Relaxed structures: Fm-3m Ag(111) on P63/mmc K3Bi(0001)

13 cells of Ag(111) on 3 of K3Bi(0001), with [3-41] along [1-100]; the film is strained by +2.0% and +2.0% in the plane and −1.4% along its normal. The learned potential PET-MAD placed the film on the substrate, for up to three pairs of terminations. DFT then relaxed up to 6 Å on each side of the interface, with the rest of the substrate held and the rest of the film rigid, and the same atoms of each slab alone.

The strained slab of Fm-3m Ag(111) alone (Ag65), relaxed in r2SCAN+rVV10:
65
Lattice="0 10.615 0 -9.1929 -5.3075 0 0 0 22.4" pbc="T T F"
Ag -8.933 -4.275 6.599
Ag -6.105 -3.458 6.599
Ag -8.228 -1.417 6.599
Ag -5.398 -0.6 6.599
Ag -2.57 0.217 6.599
Ag -7.519 1.442 6.599
Ag -4.691 2.258 6.599
Ag -1.862 3.075 6.599
Ag -6.812 4.299 6.599
Ag -3.983 5.116 6.599
Ag -1.155 5.932 6.599
Ag -3.277 7.974 6.599
Ag -0.448 8.79 6.598
Ag -7.75 -3.055 8.89
Ag -4.922 -2.239 8.891
Ag -7.043 -0.196 8.89
Ag -4.214 0.619 8.89
Ag -1.385 1.436 8.89
Ag -9.164 1.845 8.89
Ag -6.335 2.661 8.891
Ag -3.506 3.477 8.89
Ag -0.678 4.294 8.891
Ag -8.457 4.702 8.891
Ag -5.628 5.519 8.89
Ag -2.8 6.335 8.89
Ag -2.092 9.193 8.89
Ag -6.576 -1.831 11.191
Ag -3.747 -1.015 11.191
Ag -0.918 -0.198 11.191
Ag -8.697 0.21 11.191
Ag -5.868 1.027 11.191
Ag -3.04 1.843 11.191
Ag -0.211 2.66 11.191
Ag -7.99 3.068 11.191
Ag -5.161 3.885 11.191
Ag -2.333 4.701 11.191
Ag -7.283 5.926 11.191
Ag -4.454 6.743 11.191
Ag -1.626 7.559 11.191
Ag -8.929 -4.284 13.512
Ag -6.1 -3.468 13.512
Ag -8.222 -1.426 13.512
Ag -5.393 -0.61 13.512
Ag -2.564 0.207 13.512
Ag -7.514 1.432 13.512
Ag -4.686 2.248 13.512
Ag -1.857 3.065 13.512
Ag -6.807 4.289 13.512
Ag -3.979 5.106 13.512
Ag -1.15 5.923 13.512
Ag -3.272 7.964 13.512
Ag -0.443 8.78 13.512
Ag -7.754 -3.058 15.834
Ag -4.925 -2.241 15.834
Ag -7.046 -0.2 15.834
Ag -4.218 0.617 15.834
Ag -1.389 1.433 15.834
Ag -9.168 1.842 15.834
Ag -6.339 2.658 15.834
Ag -3.511 3.475 15.834
Ag -0.682 4.291 15.834
Ag -8.461 4.699 15.834
Ag -5.632 5.516 15.834
Ag -2.804 6.333 15.834
Ag -2.096 9.191 15.834
